Relaxed surfaces of ZrMoMn (Imma)

Miller indices refer to the conventional cell with roughly a = 5.2 Å, b = 5.3 Å, c = 7.2 Å. A slab's termination, or an adsorbate's site, needn't be the most stable one. Unless it was free, the lattice is the bulk crystal's, which may come from another functional.

A (100) slab (8 Mn, 8 Mo and 8 Zr atoms, net moment 6.4 μB), relaxed in RPBE with the first 12 atoms held:
24
Lattice="5.3123 0 0 0 7.3756 0 0 0 24.1018" pbc="T T F"
Zr 3.984 0.931 10.101
Mn 0 3.688 10.101
Mn 2.656 3.688 10.101
Zr 1.328 6.444 10.101
Mo 1.328 1.844 11.401
Mo 3.984 5.532 11.401
Mn 0 0 12.701
Mn 2.656 0 12.701
Zr 3.984 2.756 12.701
Zr 1.328 4.619 12.701
Mo 1.328 1.844 14.001
Mo 3.984 5.532 14.001
Mn 0 0 7.585
Mn 2.656 0 7.585
Zr 3.984 2.771 7.633
Zr 1.328 4.604 7.633
Mo 1.328 1.888 8.752
Mo 3.984 5.487 8.752
Mn 0 3.688 15.249
Mn 2.656 3.688 15.249
Zr 3.984 1.033 15.313
Zr 1.328 6.342 15.313
Mo 1.328 2.246 16.437
Mo 3.984 5.129 16.437

A (100) slab (8 Mn, 8 Mo and 8 Zr atoms, net moment 6.2 μB), relaxed in RPBE with the first 12 atoms held:
24
Lattice="5.3123 0 0 0 7.3756 0 0 0 24.1018" pbc="T T F"
Mn 0 0 6.335
Mn 2.656 0 6.335
Zr 3.984 2.771 6.383
Zr 1.328 4.604 6.383
Mo 1.328 1.888 7.502
Mo 3.984 5.487 7.502
Zr 3.984 0.931 8.851
Mn 0 3.688 8.851
Mn 2.656 3.688 8.851
Zr 1.328 6.444 8.851
Mo 1.328 1.844 10.151
Mo 3.984 5.532 10.151
Zr 3.984 2.766 11.438
Zr 1.328 4.61 11.438
Mn 0 0 11.453
Mn 2.656 0 11.453
Mo 1.328 1.765 12.728
Mo 3.984 5.61 12.728
Mn 0 3.688 13.951
Mn 2.656 3.688 13.951
Zr 3.984 1.059 14.066
Zr 1.328 6.316 14.066
Mo 1.328 2.279 15.16
Mo 3.984 5.097 15.16

A (100) slab (8 Mn, 8 Mo and 8 Zr atoms, net moment 6.4 μB), relaxed in RPBE with the first 12 atoms held:
24
Lattice="5.3123 0 0 0 7.3756 0 0 0 24.1018" pbc="T T F"
Mo 1.328 2.246 6.415
Mo 3.984 5.129 6.415
Zr 3.984 1.033 7.539
Zr 1.328 6.342 7.539
Mn 0 3.688 7.603
Mn 2.656 3.688 7.603
Mo 1.328 1.844 8.851
Mo 3.984 5.532 8.851
Mn 0 0 10.151
Mn 2.656 0 10.151
Zr 3.984 2.756 10.151
Zr 1.328 4.619 10.151
Mo 1.328 1.852 11.428
Mo 3.984 5.524 11.428
Zr 3.984 0.942 12.73
Mn 0 3.688 12.747
Mn 2.656 3.688 12.747
Zr 1.328 6.433 12.73
Mo 1.328 1.887 14.087
Mo 3.984 5.488 14.087
Mn 0 0 15.248
Mn 2.656 0 15.248
Zr 3.984 2.771 15.207
Zr 1.328 4.605 15.207

A (100) slab with OH added as an adsorbate (1 H, 16 Mn, 16 Mo, 1 O and 16 Zr atoms, net moment 12.3 μB), relaxed in RPBE with the first 24 atoms held:
50
Lattice="5.3123 7.3756 0 -5.3123 7.3756 0 0 0 24.1018" pbc="T T F"
Mo 1.328 2.246 6.415
Mo -1.328 5.129 6.415
Mo 1.328 9.622 6.415
Mo -1.328 12.505 6.415
Zr -3.984 6.342 7.539
Zr 1.328 6.342 7.539
Zr -1.328 8.409 7.539
Zr 3.984 8.409 7.539
Mn -2.656 3.688 7.603
Mn 0 3.688 7.603
Mn 2.656 3.688 7.603
Mn 0 11.063 7.603
Mo 1.328 1.844 8.851
Mo -1.328 5.532 8.851
Mo 3.984 5.532 8.851
Mo 1.328 9.22 8.851
Mn 0 0 10.151
Zr -1.328 2.756 10.151
Zr 1.328 4.619 10.151
Mn -2.656 7.376 10.151
Mn 0 7.376 10.151
Mn 2.656 7.376 10.151
Zr -1.328 10.132 10.151
Zr 1.328 11.995 10.151
Mo 1.33 1.858 11.429
Mo -1.324 5.529 11.433
Mo 1.322 9.22 11.433
Mo -1.33 12.896 11.431
Zr -3.981 6.439 12.712
Zr -1.325 8.325 12.747
Zr 3.978 8.315 12.711
Mn 2.652 11.061 12.742
Mn -0.005 3.696 12.757
Mn 2.656 3.686 12.762
Zr 1.325 6.421 12.75
Mn -0.001 11.049 12.76
Mo -1.326 12.863 14.047
Mo 1.329 1.896 14.057
Mo -1.342 5.496 14.087
Mo 1.322 9.247 14.091
Zr -1.338 2.768 15.184
Mn -2.658 7.377 15.226
Mn 0 7.361 15.24
Mn 2.658 7.37 15.212
Mn 5.309 7.376 15.206
Zr 1.312 11.97 15.176
Zr 1.365 4.56 15.327
Zr -1.408 10.15 15.335
O 2.725 3.786 16.903
H 3.212 4.526 17.31

A (100) slab (16 Mn, 16 Mo and 16 Zr atoms, net moment 12.8 μB), relaxed in RPBE with the first 24 atoms held:
48
Lattice="5.3123 7.3756 0 -5.3123 7.3756 0 0 0 24.1018" pbc="T T F"
Mo 1.328 2.246 6.415
Mo -1.328 5.129 6.415
Mo 1.328 9.622 6.415
Mo -1.328 12.505 6.415
Zr -3.984 6.342 7.539
Zr 1.328 6.342 7.539
Zr -1.328 8.409 7.539
Zr 3.984 8.409 7.539
Mn -2.656 3.688 7.603
Mn 0 3.688 7.603
Mn 2.656 3.688 7.603
Mn 0 11.063 7.603
Mo 1.328 1.844 8.851
Mo -1.328 5.532 8.851
Mo 3.984 5.532 8.851
Mo 1.328 9.22 8.851
Mn 0 0 10.151
Zr -1.328 2.756 10.151
Zr 1.328 4.619 10.151
Mn -2.656 7.376 10.151
Mn 0 7.376 10.151
Mn 2.656 7.376 10.151
Zr -1.328 10.132 10.151
Zr 1.328 11.995 10.151
Mo 1.328 1.853 11.426
Mo -1.327 5.524 11.428
Mo 1.327 9.227 11.428
Mo -1.329 12.898 11.426
Mn -0.001 3.686 12.746
Mn 2.655 3.686 12.745
Zr -3.985 6.434 12.728
Zr 1.329 6.433 12.728
Zr -1.329 8.316 12.728
Zr 3.984 8.317 12.727
Mn 0 11.063 12.745
Mn 2.656 11.063 12.744
Mo 1.329 1.888 14.085
Mo -1.328 5.486 14.084
Mo 1.325 9.262 14.084
Mo -1.331 12.861 14.084
Zr -1.329 2.769 15.205
Zr 1.326 4.601 15.205
Mn -2.654 7.373 15.244
Mn -0.002 7.374 15.244
Mn 2.654 7.375 15.243
Mn 5.31 7.375 15.242
Zr -1.332 10.144 15.206
Zr 1.323 11.978 15.205
